Relaxed point defects in KScSe2 (C2/c)

Each is one defect in a periodic cell, named by the atoms that it adds and removes. Nearby atoms may have rearranged, and its site needn't be the most stable one. Unless it was free, the lattice is the bulk crystal's, which may come from another functional.

Se in place of one K atom (K15Sc16Se33, charge -2, atomic moments summing to 0.6 μB), loosely relaxed in r2SCAN:
64
Lattice="0 -11.5445 0 -11.545 0 0.1404 3.071 0 -15.3731" pbc="T T T"
Se 2.411 -9.349 -14.576
Se -3.243 -3.694 -14.493
Se -0.464 -0.774 -14.48
Se -6.226 -6.54 -14.414
K 2.249 -3.398 -13.574
K -6.405 -0.511 -13.575
K -3.584 -9.246 -13.542
K -0.674 -6.287 -13.514
Sc 0.907 -10.717 -13.045
Sc -4.838 -4.958 -12.971
Sc -7.791 -7.843 -12.877
Sc -1.974 -2.129 -12.934
Se -0.636 -9.255 -11.618
Se -6.387 -3.484 -11.563
Se -3.422 -0.57 -11.501
Se -6.253 -9.244 -11.382
Se -3.427 -6.432 -11.429
Se -9.22 -6.301 -11.4
Se -0.485 -3.501 -11.37
Se -9.198 -0.67 -11.418
Sc 0.87 -7.847 -10.067
Sc -4.874 -2.095 -10.01
Sc -7.771 -10.705 -9.902
Sc -2.015 -4.94 -9.873
K -3.305 -9.235 -9.457
K -6.237 -6.262 -9.388
K -0.408 -0.525 -9.425
K -9.077 -3.377 -9.323
Se -0.664 -6.583 -8.468
Se -6.368 -0.725 -8.5
Se -9.32 -9.363 -8.428
Se -3.645 -3.644 -8.401
Se 0.282 -2.762 -7.035
Se -4.775 -7.823 -6.866
Se -1.866 -10.705 -6.813
Se -7.742 -4.894 -6.724
K 0.796 -8.302 -5.813
K -2.074 -5.07 -5.777
K -5.477 -2.181 -5.709
Se -9.405 -0.967 -5.539
Sc -3.469 -9.39 -5.305
Sc -6.351 -6.521 -5.321
Sc -0.469 -0.784 -5.303
Sc -9.319 -3.552 -5.116
Se -7.877 -7.958 -3.85
Se -2.112 -2.214 -3.861
Se -4.869 -10.93 -3.8
Se -2.036 -7.932 -3.761
Se -4.895 -5.064 -3.797
Se -10.763 -5.171 -3.664
Se 0.426 -10.658 -3.502
Se -7.69 -2.683 -3.241
Sc -9.343 -0.811 -2.533
Sc -6.412 -9.456 -2.388
Sc -3.539 -6.554 -2.254
Sc -0.638 -3.63 -2.338
K -2.174 -10.939 -1.759
K -4.822 -2.304 -1.791
K -10.701 -7.945 -1.72
K -7.65 -5.434 -1.669
Se -7.919 -10.858 -0.9
Se -5.082 -7.949 -0.75
Se -2.155 -5.009 -0.749
Se -10.799 -2.083 -0.74

Se in place of one Sc atom (K16Sc15Se33, charge -1), relaxed in r2SCAN:
64
Lattice="0 -11.5445 0 -11.545 0 0.1404 3.071 0 -15.3731" pbc="T T T"
Se 2.28 -9.324 -14.566
Se -3.385 -3.637 -14.503
Se -0.553 -0.729 -14.488
Se -6.352 -6.48 -14.413
K -3.612 -9.343 -13.6
K -0.639 -6.364 -13.483
K 2.186 -3.534 -13.51
K -6.486 -0.62 -13.423
Sc 0.853 -10.742 -13.013
Sc -4.896 -4.977 -12.957
Sc -2.051 -2.118 -12.954
Sc -7.836 -7.884 -12.88
Se -0.657 -9.294 -11.53
Se -3.467 -6.488 -11.457
Se -6.414 -3.534 -11.464
Se 2.274 -0.706 -11.496
Se -0.543 -3.522 -11.415
Se -3.472 -0.603 -11.438
Se -6.338 -9.294 -11.341
Se -9.248 -6.376 -11.346
Sc 0.867 -7.909 -9.999
Sc -7.839 -10.746 -9.852
Sc -2.054 -4.979 -9.94
Sc -4.912 -2.113 -9.947
K -3.404 -9.289 -9.498
K -0.525 -0.577 -9.462
K -6.278 -6.335 -9.422
K -9.161 -3.506 -9.372
Se -0.607 -6.49 -8.472
Se -3.543 -3.605 -8.395
Se -6.414 -0.735 -8.396
Se -9.335 -9.408 -8.282
Se -4.723 -7.766 -6.902
Se 0.833 -2.217 -6.897
Se -1.968 -10.682 -6.821
Se -7.714 -4.965 -6.733
K 0.517 -8.204 -5.822
K -2.157 -5.204 -5.791
K -5.208 -2.398 -5.794
K -7.974 -11.028 -5.611
Sc -0.681 -0.821 -5.375
Sc -3.516 -9.327 -5.253
Sc -6.274 -6.537 -5.291
Sc -9.335 -3.708 -5.18
Se -4.895 -11.051 -3.979
Se -7.964 -7.939 -3.96
Se 0.758 -10.919 -3.857
Se -2.197 -2.282 -3.903
Se -4.956 -4.969 -3.772
Se -10.765 -5.245 -3.689
Se -1.99 -8.046 -3.634
Se -7.869 -2.303 -3.635
Se -5.874 -8.87 -2.942
Sc -3.654 -6.599 -2.28
Sc -0.719 -3.724 -2.344
Sc -9.388 -0.845 -2.083
K -1.97 -11.071 -1.812
K -5.074 -2.129 -1.78
K -7.779 -5.249 -1.743
K -10.359 -8.395 -1.608
Se -2.251 -5.045 -0.788
Se -5.312 -7.655 -0.678
Se -8.154 -10.868 -0.637
Se -11.026 -2.193 -0.606

Se in place of one Sc atom (K16Sc15Se33, charge -3), loosely relaxed in r2SCAN:
64
Lattice="0 -11.5445 0 -11.545 0 0.1404 3.071 0 -15.3731" pbc="T T T"
Se 2.247 -9.341 -14.549
Se -3.661 -3.371 -14.464
Se -0.604 -0.659 -14.47
Se -6.498 -6.355 -14.368
K -3.531 -9.41 -13.674
K 2.228 -3.69 -13.562
K -0.572 -6.428 -13.47
K -6.417 -0.791 -13.416
Sc 0.866 -10.77 -12.964
Sc -2.092 -2.077 -12.966
Sc -7.851 -7.913 -12.892
Sc -4.891 -4.983 -12.928
Se -0.568 -3.535 -11.484
Se -6.324 -9.34 -11.404
Se -0.604 -9.342 -11.421
Se -3.454 -6.462 -11.397
Se -3.485 -0.579 -11.419
Se -9.246 -6.408 -11.344
Se -6.371 -3.575 -11.347
Se -9.256 -0.74 -11.305
Sc 0.913 -7.906 -9.929
Sc -2.014 -4.958 -9.905
Sc -4.87 -2.088 -9.878
Sc -7.803 -10.74 -9.844
K -3.417 -9.342 -9.491
K -6.356 -6.464 -9.436
K -0.632 -0.737 -9.392
K -9.28 -3.616 -9.341
Se -0.411 -6.316 -8.448
Se -3.26 -3.351 -8.365
Se -6.29 -0.603 -8.362
Se -9.144 -9.282 -8.243
Se -4.445 -7.525 -7.06
Se -7.55 -4.82 -6.87
Se -1.868 -10.593 -6.842
Se 0.919 -2.219 -6.817
K -5.202 -2.434 -5.764
K 0.452 -8.213 -5.74
K -2.224 -5.278 -5.71
K -7.936 -11.033 -5.506
Sc -6.248 -6.617 -5.394
Sc -0.692 -0.805 -5.381
Sc -3.625 -9.278 -5.265
Sc -9.254 -3.855 -5.18
Se -8.239 -7.42 -4.081
Se -4.536 -11.237 -3.952
Se -2.195 -2.322 -3.951
Se -6.078 -9.036 -3.868
Se 0.666 -5.227 -3.839
Se -4.995 -5.035 -3.806
Se -10.778 -10.947 -3.682
Se -2.104 -8.059 -3.573
Se -7.877 -2.367 -3.605
Sc -0.817 -3.77 -2.346
Sc -3.958 -6.768 -2.196
Sc -9.417 -0.922 -2.065
K -1.996 -11.014 -1.847
K -4.957 -2.288 -1.809
K -7.739 -5.246 -1.702
K -10.167 -8.432 -1.615
Se -2.418 -5.042 -0.841
Se -8.18 -10.962 -0.603
Se -11.105 -2.214 -0.598
Se -5.53 -7.366 -0.386

Se in place of one Sc atom (K16Sc15Se33, charge -2, atomic moments summing to 0.6 μB), relaxed in r2SCAN:
64
Lattice="0 -11.5445 0 -11.545 0 0.1404 3.071 0 -15.3731" pbc="T T T"
Se 2.223 -9.316 -14.559
Se -3.616 -3.448 -14.477
Se -0.624 -0.653 -14.481
Se -6.488 -6.366 -14.386
K -3.468 -9.449 -13.673
K -0.575 -6.454 -13.48
K 2.258 -3.663 -13.53
K -6.41 -0.763 -13.419
Sc 0.859 -10.77 -12.976
Sc -2.084 -2.101 -12.972
Sc -7.851 -7.912 -12.893
Sc -4.912 -4.986 -12.922
Se 2.292 -6.413 -11.486
Se -0.552 -3.546 -11.492
Se 2.285 -0.736 -11.457
Se -6.324 -9.341 -11.407
Se -0.618 -9.347 -11.43
Se -3.465 -6.482 -11.414
Se -3.482 -0.6 -11.429
Se -6.392 -3.577 -11.349
Sc -7.806 -10.744 -9.851
Sc 0.902 -7.914 -9.937
Sc -2.019 -4.965 -9.936
Sc -4.878 -2.097 -9.89
K -3.452 -9.352 -9.499
K -6.381 -6.469 -9.431
K -9.269 -3.608 -9.36
K -0.637 -0.715 -9.431
Se -0.466 -6.356 -8.452
Se -3.305 -3.407 -8.373
Se -6.294 -0.614 -8.363
Se -9.155 -9.288 -8.248
Se -4.578 -7.621 -6.997
Se 0.92 -2.136 -6.869
Se -1.896 -10.594 -6.821
Se -7.627 -4.874 -6.793
K 0.47 -8.214 -5.782
K -2.208 -5.249 -5.756
K -5.223 -2.455 -5.803
K -7.939 -10.989 -5.523
Sc -0.681 -0.79 -5.379
Sc -3.571 -9.276 -5.265
Sc -6.274 -6.587 -5.343
Sc -9.296 -3.725 -5.194
Se -8.173 -7.686 -4.059
Se -4.685 -11.194 -4.005
Se 0.722 -5.197 -3.864
Se -2.216 -2.273 -3.944
Se 0.76 -10.928 -3.82
Se -4.987 -5.022 -3.791
Se -2.066 -8.048 -3.589
Se -7.859 -2.322 -3.617
Se -5.974 -9.004 -3.528
Sc -0.781 -3.721 -2.356
Sc -3.812 -6.672 -2.188
Sc -9.403 -0.893 -2.068
K -2.019 -11.01 -1.83
K -5.007 -2.254 -1.78
K -7.739 -5.285 -1.72
K -10.223 -8.458 -1.559
Se -2.363 -4.977 -0.812
Se -8.14 -10.948 -0.621
Se -11.092 -2.185 -0.604
Se -5.438 -7.477 -0.513

K in place of one Se atom (K17Sc16Se31, charge +1), relaxed in r2SCAN:
64
Lattice="0 -11.5445 0 -11.545 0 0.1404 3.071 0 -15.3731" pbc="T T T"
Se 2.519 -9.464 -14.675
Se -6.496 -6.254 -14.469
Se -3.211 -3.621 -14.513
Se 0.125 -1.07 -14.135
K 2.384 -3.85 -13.716
K -0.76 -6.249 -13.552
K -3.531 -9.205 -13.513
K -6.488 -0.421 -13.509
Sc -4.973 -4.786 -13.05
Sc -7.831 -7.873 -12.954
Sc 1.074 -10.552 -12.88
Sc -1.85 -2.163 -12.912
Se -0.844 -9.545 -11.578
Se 2.097 -6.531 -11.614
Se -3.605 -6.365 -11.58
Se -3.547 -0.684 -11.628
Se -6.117 -9.112 -11.498
Se -6.609 -3.406 -11.549
Se -0.457 -3.582 -11.235
Sc 0.787 -8.202 -10.133
Sc -5.032 -2.045 -10.055
Sc -2.185 -5.04 -9.963
K -9.182 -1.976 -10.001
Sc -7.773 -10.138 -9.913
K -3.427 -9.202 -9.482
K -6.346 -6.247 -9.46
K -1.21 -0.92 -9.324
K 1.519 -4.915 -8.791
Se -6.561 -0.527 -8.661
Se -0.95 -6.852 -8.624
Se -3.591 -3.494 -8.483
Se -9.006 -8.773 -8.178
Se 0.955 -2.049 -7.028
Se -4.907 -7.859 -6.852
Se -2.031 -10.716 -6.798
Se -7.549 -4.683 -6.736
K -2.289 -5.245 -5.862
K -7.929 -10.857 -5.789
K 0.545 -8.116 -5.816
K -5.11 -2.199 -5.812
Sc -0.599 -0.758 -5.397
Sc -3.588 -9.38 -5.267
Sc -6.423 -6.506 -5.312
Sc -9.22 -3.481 -5.213
Se -2.122 -2.241 -3.974
Se -10.717 -5.105 -3.894
Se -4.992 -10.92 -3.77
Se -7.942 -7.961 -3.836
Se -4.997 -5.046 -3.78
Se -10.749 -10.827 -3.719
Se -2.053 -8.023 -3.74
Se -7.739 -2.144 -3.642
Sc -0.604 -3.648 -2.454
Sc -6.445 -9.382 -2.302
Sc -3.59 -6.577 -2.297
Sc -9.309 -0.745 -2.188
K -2.025 -11.017 -1.773
K -10.696 -7.949 -1.772
K -7.811 -5.114 -1.761
K -4.74 -2.289 -1.749
Se -2.151 -5.004 -0.919
Se -7.917 -10.743 -0.716
Se -5.063 -7.935 -0.719
Se -10.778 -2.205 -0.705

K in place of one Se atom (K17Sc16Se31, charge +3), loosely relaxed in r2SCAN:
64
Lattice="0 -11.5445 0 -11.545 0 0.1404 3.071 0 -15.3731" pbc="T T T"
Se -0.387 -0.703 -14.569
Se 2.509 -9.608 -14.495
Se -3.441 -3.441 -14.435
Se -6.335 -6.45 -14.316
Sc -0.007 -9.783 -14.139
K 2.506 -3.934 -13.692
K -0.885 -5.908 -13.58
K -5.999 -0.848 -13.601
K -3.888 -8.989 -13.423
Sc -1.978 -1.904 -12.973
Sc -4.981 -4.785 -12.904
Sc -7.805 -7.941 -12.817
Se -0.57 -9.336 -11.711
K 2.297 0.001 -11.578
Se -3.472 -6.26 -11.454
Se -0.372 -3.29 -11.482
Se -3.453 -0.439 -11.457
Se -9.205 -6.393 -11.365
Se -6.552 -3.283 -11.44
Se -6.373 -9.396 -11.244
Sc 0.882 -7.936 -10.108
Sc -1.95 -4.782 -10.014
Sc -4.945 -1.897 -9.947
K -3.044 -8.993 -9.499
K -6.049 -5.884 -9.327
K -0.89 -0.816 -9.327
K -9.431 -3.917 -9.224
Sc -6.944 -9.798 -8.809
Se -0.594 -6.452 -8.608
Se -9.467 -9.654 -8.458
Se -3.488 -3.437 -8.484
Se -6.543 -0.706 -8.351
Se -5.408 -8.369 -7.055
Se 0.831 -2.221 -6.886
Se -2.124 -10.858 -6.84
Se -7.884 -5.166 -6.662
K 0.715 -8.103 -5.876
K -2.021 -5.079 -5.866
K -5.155 -2.429 -5.748
K -8.106 -11.174 -5.616
Sc -3.713 -9.59 -5.364
Sc -0.676 -0.841 -5.36
Sc -6.521 -6.753 -5.239
Sc -9.369 -3.711 -5.155
Se -2.137 -8.132 -3.958
Se 0.762 -10.892 -3.852
Se -2.175 -2.339 -3.913
Se -5.01 -11.106 -3.775
Se -5.005 -5.307 -3.776
Se 0.765 -5.279 -3.837
Se -7.879 -8.134 -3.606
Se -7.84 -2.334 -3.629
Sc -0.647 -3.71 -2.38
Sc -3.485 -6.75 -2.315
Sc -6.312 -9.589 -2.19
Sc -9.351 -0.836 -2.193
K -1.908 -11.171 -1.94
K -4.852 -2.433 -1.798
K -10.714 -8.105 -1.684
K -7.976 -5.087 -1.686
Se -2.136 -5.162 -0.877
Se -7.922 -10.832 -0.714
Se -10.854 -2.207 -0.653
Se -4.622 -8.357 -0.512

K in place of one Se atom (K17Sc16Se31, charge -1, atomic moments summing to 1.2 μB), loosely relaxed in r2SCAN:
64
Lattice="0 -11.5445 0 -11.545 0 0.1404 3.071 0 -15.3731" pbc="T T T"
Se 2.391 -9.263 -14.675
Se -3.315 -3.591 -14.622
K -7.722 -5.198 -14.325
Se -0.737 -0.518 -14.345
K 1.502 -2.794 -13.856
K -3.286 -9.553 -13.476
K -0.557 -6.366 -13.473
K -6.331 -0.608 -13.398
Sc 0.925 -10.585 -12.972
Sc -2.154 -2.148 -12.792
Sc -4.491 -4.737 -12.69
Sc -8.038 -8.315 -12.445
Se -6.504 -3.566 -11.643
Se 2.308 -0.708 -11.603
Se -0.653 -9.243 -11.504
Se -3.371 -6.66 -11.505
Se -9.164 -6.293 -11.392
Se -0.471 -3.502 -11.401
Se -3.482 -0.549 -11.307
Se -6.114 -9.395 -11.227
Sc 0.984 -7.931 -10.042
Sc -2.087 -4.972 -10.021
Sc -4.898 -2.285 -10.037
Sc -7.844 -10.786 -9.893
K -3.238 -9.24 -9.38
K -6.198 -6.324 -9.429
K -9.097 -3.478 -9.404
K -0.437 -0.539 -9.437
Se -0.604 -6.534 -8.572
Se -6.537 -0.97 -8.504
Se -3.737 -3.878 -8.388
Se -9.36 -9.506 -8.268
Se -5.006 -8.103 -6.854
Se 0.605 -2.478 -6.95
Se -2.099 -11.003 -6.734
Se -7.915 -5.091 -6.677
K 0.784 -7.989 -5.88
K -1.969 -5.085 -5.863
K -4.997 -2.247 -5.82
K -7.785 -10.916 -5.748
Sc -3.523 -9.477 -5.287
Sc -6.371 -6.581 -5.326
Sc -0.589 -0.986 -5.249
Sc -9.421 -3.642 -5.103
Se -10.722 -10.841 -3.79
Se -7.869 -8.004 -3.795
Se -2 -8.046 -3.779
Se -4.873 -5.096 -3.844
Se -2.268 -2.246 -3.769
Se -4.969 -10.928 -3.735
Se -7.712 -2.257 -3.746
Se -10.652 -5.331 -3.57
Sc -0.51 -3.569 -2.467
Sc -3.483 -6.576 -2.294
Sc -9.404 -0.942 -2.333
Sc -6.422 -9.427 -2.248
K -7.572 -5.172 -1.871
K -2.112 -10.91 -1.813
K -10.565 -8.299 -1.833
K -4.994 -2.104 -1.776
Se -8.012 -10.83 -0.824
Se -1.996 -5.055 -0.849
Se -5.064 -7.866 -0.729
Se -10.719 -2.284 -0.538

K in place of one Se atom (K17Sc16Se31, charge +2, atomic moments summing to 0.5 μB), relaxed in r2SCAN:
64
Lattice="0 -11.5445 0 -11.545 0 0.1404 3.071 0 -15.3731" pbc="T T T"
Se 2.626 -9.565 -14.656
Se -6.569 -6.159 -14.508
Se -3.262 -3.538 -14.493
Se 0.03 -1.068 -14.327
K -0.854 -6.012 -13.676
K 2.39 -3.819 -13.726
K -6.385 -0.454 -13.556
K -3.417 -9.268 -13.479
Sc -4.998 -4.769 -13.06
Sc 1.066 -10.705 -13.031
Sc -7.847 -7.802 -13.02
Sc -1.864 -2.103 -12.911
Se 1.932 -6.654 -11.686
Se -3.569 -6.363 -11.645
Se -3.566 -0.649 -11.614
Se -6.157 -9.01 -11.512
Se -6.617 -3.38 -11.536
Se -0.659 -9.936 -11.352
Se -0.442 -3.527 -11.251
Sc 0.624 -8.158 -10.075
Sc -5.025 -2.027 -10.058
Sc -2.188 -5.01 -10.018
Sc -7.656 -10.119 -9.849
K -9.087 -2.01 -9.759
K -3.454 -9.26 -9.463
K -6.196 -6.13 -9.431
K -1.295 -1.051 -9.211
K 1.484 -5.017 -8.726
Se -1.073 -6.855 -8.609
Se -6.444 -0.434 -8.61
Se -3.641 -3.54 -8.511
Se -9.137 -8.864 -8.238
Se 0.923 -2.103 -7.01
Se -5.008 -7.934 -6.872
Se -2.032 -10.715 -6.776
Se -7.536 -4.664 -6.765
K 0.507 -8.158 -5.799
K -2.286 -5.223 -5.827
K -5.082 -2.195 -5.774
K -7.868 -10.79 -5.729
Sc -0.594 -0.763 -5.386
Sc -3.612 -9.379 -5.271
Sc -6.431 -6.493 -5.316
Sc -9.201 -3.488 -5.206
Se -2.114 -2.242 -3.966
Se -10.705 -5.106 -3.9
Se -4.992 -10.908 -3.753
Se -2.062 -8.007 -3.769
Se -7.937 -7.933 -3.824
Se -4.992 -5.043 -3.789
Se -10.729 -10.828 -3.729
Se -7.722 -2.124 -3.654
Sc -0.577 -3.64 -2.454
Sc -6.428 -9.351 -2.287
Sc -3.58 -6.573 -2.304
Sc -9.285 -0.73 -2.187
K -2.005 -10.983 -1.869
K -10.673 -7.965 -1.8
K -7.828 -5.066 -1.781
K -4.737 -2.313 -1.786
Se -2.122 -5.011 -0.932
Se -7.94 -10.674 -0.717
Se -5.02 -7.933 -0.693
Se -10.748 -2.198 -0.703

K in place of one Sc atom (K17Sc15Se32, charge -2), relaxed in r2SCAN:
64
Lattice="0 -11.5445 0 -11.545 0 0.1404 3.071 0 -15.3731" pbc="T T T"
Se 2.115 -9.138 -14.604
Se -0.722 -0.555 -14.578
Se -3.64 -3.353 -14.543
Se -6.45 -6.374 -14.422
K -3.641 -9.198 -13.539
K 2.295 -3.592 -13.504
K -0.458 -6.398 -13.409
K -6.387 -0.786 -13.346
Sc 0.8 -10.681 -13.083
Sc -4.886 -4.948 -12.998
Sc -2.101 -2.043 -13.013
Sc -7.855 -7.869 -12.909
Se 2.262 -0.662 -11.599
Se -0.639 -9.284 -11.486
Se -3.459 -6.431 -11.456
Se -0.554 -3.475 -11.515
Se -6.335 -9.293 -11.4
Se -6.381 -3.577 -11.412
Se -3.471 -0.567 -11.42
Se -9.209 -6.369 -11.31
Sc 0.892 -7.894 -9.961
Sc -2.007 -4.937 -9.973
Sc -7.833 -10.743 -9.913
Sc -4.871 -2.119 -9.93
K -3.405 -9.27 -9.502
K -0.499 -0.608 -9.516
K -6.293 -6.394 -9.404
K -9.16 -3.472 -9.395
Se -0.545 -6.401 -8.478
Se -6.424 -0.746 -8.455
Se -3.427 -3.543 -8.385
Se -9.238 -9.365 -8.307
Se -1.705 -10.538 -6.961
Se -4.826 -7.911 -6.89
Se 0.974 -2.106 -6.923
Se -7.733 -4.87 -6.777
K 0.645 -8.132 -5.773
K -2.272 -5.408 -5.756
K -5.266 -2.539 -5.82
K -7.785 -10.922 -5.616
Sc -0.652 -0.795 -5.452
Sc -3.461 -9.498 -5.353
Sc -6.45 -6.623 -5.341
Sc -9.303 -3.638 -5.148
Se -4.627 -11.363 -4.243
Se -2.062 -2.436 -4.055
Se -8.011 -8.002 -4.032
Se 0.749 -10.922 -3.869
Se -5.009 -5.136 -3.803
Se -10.738 -5.231 -3.708
Se -2.195 -8.125 -3.548
Se -7.872 -2.251 -3.522
Sc -0.655 -3.711 -2.367
K -6.126 -9.738 -2.134
Sc -3.694 -6.555 -2.098
Sc -9.446 -0.783 -2.034
K -1.956 -11.133 -1.893
K -4.771 -2.444 -1.889
K -7.72 -5.391 -1.782
K -10.511 -8.234 -1.743
Se -2.265 -4.874 -0.767
Se -11.113 -2.086 -0.589
Se -8.506 -10.689 -0.45
Se -5.309 -7.344 -0.403

K in place of one Sc atom (K17Sc15Se32, charge -1, atomic moments summing to 0.6 μB), relaxed in r2SCAN:
64
Lattice="0 -11.5445 0 -11.545 0 0.1404 3.071 0 -15.3731" pbc="T T T"
Se 2.09 -9.091 -14.577
Se -0.758 -0.518 -14.579
Se -3.693 -3.342 -14.524
Se -6.474 -6.341 -14.413
K -3.606 -9.223 -13.547
K 2.338 -3.626 -13.504
K -0.453 -6.44 -13.435
K -6.347 -0.793 -13.362
Sc 0.79 -10.676 -13.07
Sc -4.906 -4.947 -12.958
Sc -2.11 -2.042 -13.016
Sc -7.851 -7.856 -12.889
Se 2.272 -0.665 -11.615
Se -0.656 -9.29 -11.475
Se -3.465 -6.449 -11.452
Se -0.555 -3.489 -11.545
Se -6.327 -9.302 -11.407
Se -6.395 -3.581 -11.375
Se -3.47 -0.576 -11.407
Se -9.214 -6.37 -11.294
Sc 0.874 -7.891 -9.959
Sc -2.011 -4.934 -9.992
Sc -7.832 -10.747 -9.921
Sc -4.875 -2.119 -9.914
K -0.502 -0.626 -9.564
K -3.448 -9.276 -9.517
K -6.311 -6.448 -9.375
K -9.173 -3.49 -9.408
Se -0.564 -6.391 -8.473
Se -3.421 -3.548 -8.375
Se -6.418 -0.731 -8.431
Se -9.229 -9.346 -8.316
Se -1.609 -10.425 -7.01
Se 1.034 -2.007 -6.931
Se -4.981 -8.186 -6.766
Se -7.79 -4.94 -6.755
K -5.369 -2.616 -5.88
K 0.706 -8.018 -5.78
K -2.32 -5.43 -5.804
K -7.928 -10.905 -5.7
Sc -0.598 -0.69 -5.498
Sc -3.329 -9.539 -5.349
Sc -6.503 -6.676 -5.3
Sc -9.297 -3.591 -5.17
Se -2.181 -2.315 -4.188
Se -4.164 -0.102 -4.111
Se 0.759 -10.883 -3.855
Se -8.044 -8.011 -3.932
Se 0.667 -5.072 -3.904
Se -5.022 -5.151 -3.834
Se -2.177 -8.115 -3.56
Se -7.826 -2.196 -3.572
Sc -0.762 -3.597 -2.373
K -6.023 -9.845 -2.224
Sc -3.696 -6.54 -2.118
Sc -9.417 -0.776 -2.052
K -4.85 -2.532 -1.768
K -1.83 -11.056 -1.73
K -10.485 -8.237 -1.675
K -7.715 -5.405 -1.747
Se -2.332 -4.791 -0.792
Se -11.139 -2.043 -0.617
Se -8.431 -10.705 -0.493
Se -5.295 -7.406 -0.467

Sc in place of one Se atom (K16Sc17Se31, charge +1, atomic moments summing to 1.4 μB), loosely relaxed in r2SCAN:
64
Lattice="0 -11.5445 0 -11.545 0 0.1404 3.071 0 -15.3731" pbc="T T T"
Se 2.61 -9.67 -14.715
Se -3.201 -3.811 -14.601
Se -0.791 -0.403 -14.354
K 1.388 -2.651 -13.925
Sc -7.845 -5.005 -13.791
K -0.761 -6.267 -13.469
K -3.293 -9.513 -13.429
K -6.532 -0.485 -13.408
Sc -4.812 -5.097 -13.066
Sc -2.207 -2.067 -12.981
Sc 0.937 -10.515 -12.93
Sc -7.878 -8.128 -12.832
Se 2.315 -6.125 -11.902
Se -6.524 -3.598 -11.794
Se -0.659 -9.167 -11.459
Se -3.478 -6.55 -11.46
Se -0.652 -3.428 -11.478
Se 2.206 -0.677 -11.508
Se -6.131 -9.311 -11.4
Se -3.641 -0.66 -11.412
Sc 1.103 -7.784 -10.226
Sc -7.854 -10.622 -9.994
Sc -2.057 -4.988 -9.988
Sc -5.107 -2.238 -10.034
K -9.254 -3.504 -9.458
K -0.602 -0.6 -9.514
K -3.367 -9.323 -9.441
K -6.3 -6.442 -9.45
Se -0.344 -6.307 -8.636
Se -3.727 -3.741 -8.495
Se -6.596 -0.835 -8.532
Se -9.024 -9.054 -8.363
Se 0.772 -2.214 -6.858
Se -4.735 -7.814 -6.823
Se -1.965 -10.85 -6.722
Se -7.643 -4.96 -6.737
K 0.648 -8.176 -5.946
K -2.103 -5.198 -5.89
K -8.029 -11.02 -5.787
K -5.141 -2.358 -5.825
Sc -3.514 -9.426 -5.275
Sc -9.308 -3.716 -5.262
Sc -6.293 -6.553 -5.242
Sc -0.651 -0.901 -5.194
Se -5.001 -10.984 -3.86
Se -7.852 -8.048 -3.81
Se -10.692 -5.315 -3.782
Se -1.99 -8.046 -3.722
Se -7.849 -2.312 -3.673
Se -4.853 -5.116 -3.627
Se -2.063 -2.345 -3.563
Se -10.75 -11.012 -3.498
Sc -6.378 -9.49 -2.292
Sc -0.462 -3.881 -2.287
Sc -3.391 -6.621 -2.151
Sc -9.299 -1 -2.05
K -2.279 -10.815 -1.761
K -7.768 -5.235 -1.793
K -5.082 -2.089 -1.779
K -10.611 -8.139 -1.745
Se -7.801 -10.971 -0.722
Se -4.912 -8.073 -0.716
Se -1.591 -5.443 -0.552
Se -10.416 -2.8 -0.404

Sc in place of one Se atom (K16Sc17Se31, charge +3), relaxed in r2SCAN:
64
Lattice="0 -11.5445 0 -11.545 0 0.1404 3.071 0 -15.3731" pbc="T T T"
Se 2.883 -9.42 -14.708
Se -2.656 -3.662 -14.553
Se -5.96 -6.212 -14.187
K -8.713 -4.489 -13.965
Se 0.943 -0.992 -13.693
K -6.479 -0.403 -13.656
K -3.578 -8.773 -13.593
K -0.696 -6.226 -13.562
Sc -7.254 -8.07 -12.98
Sc -1.344 -2.142 -12.984
Sc -4.6 -4.29 -12.925
Sc 1.266 -10.083 -12.798
Se -6.987 -3.288 -11.702
Se -1.014 -9.569 -11.606
Se -3.45 -6.012 -11.462
Se -3.44 -1.98 -11.443
Se -5.937 -9.555 -11.336
Se -9.224 -7.652 -11.324
Sc -9.216 -1.64 -11.328
Se 0.086 -3.316 -11.187
Sc -8.169 -10.074 -10.036
Sc -2.295 -4.308 -9.977
Sc 0.289 -8.125 -9.912
Sc -5.536 -2.142 -9.901
K -6.202 -6.216 -9.359
K -3.38 -8.802 -9.333
K -0.56 -0.454 -9.291
Se -7.786 -0.979 -9.134
K 1.791 -4.635 -8.995
Se -0.993 -6.266 -8.704
Se -4.24 -3.688 -8.35
Se 1.629 -9.542 -8.327
Se -2.351 -10.912 -6.919
Se -5.421 -8.262 -6.892
Se 0.544 -2.357 -6.899
Se -7.743 -4.894 -6.606
K -7.898 -10.73 -5.751
K -2.113 -4.916 -5.809
K 0.689 -7.83 -5.742
K -5.12 -2.185 -5.638
Sc -3.701 -9.417 -5.355
Sc -0.723 -0.696 -5.397
Sc -6.455 -6.59 -5.225
Sc -9.362 -3.525 -5.156
Se -2.1 -7.957 -3.969
Se 0.762 -10.756 -3.906
Se -2.198 -2.08 -3.851
Se -5.006 -10.916 -3.754
Se -4.986 -5.057 -3.815
Se -10.761 -5.086 -3.69
Se -7.819 -2.08 -3.718
Se -7.913 -7.933 -3.625
Sc -3.543 -6.586 -2.374
Sc -0.658 -3.521 -2.413
Sc -6.339 -9.386 -2.205
Sc -9.31 -0.648 -2.222
K -4.881 -2.243 -1.952
K -2.065 -10.741 -1.818
K -10.674 -7.868 -1.815
K -7.822 -4.952 -1.743
Se -2.268 -4.899 -0.96
Se -7.79 -10.796 -0.656
Se -4.664 -8.169 -0.685
Se -10.635 -2.237 -0.704
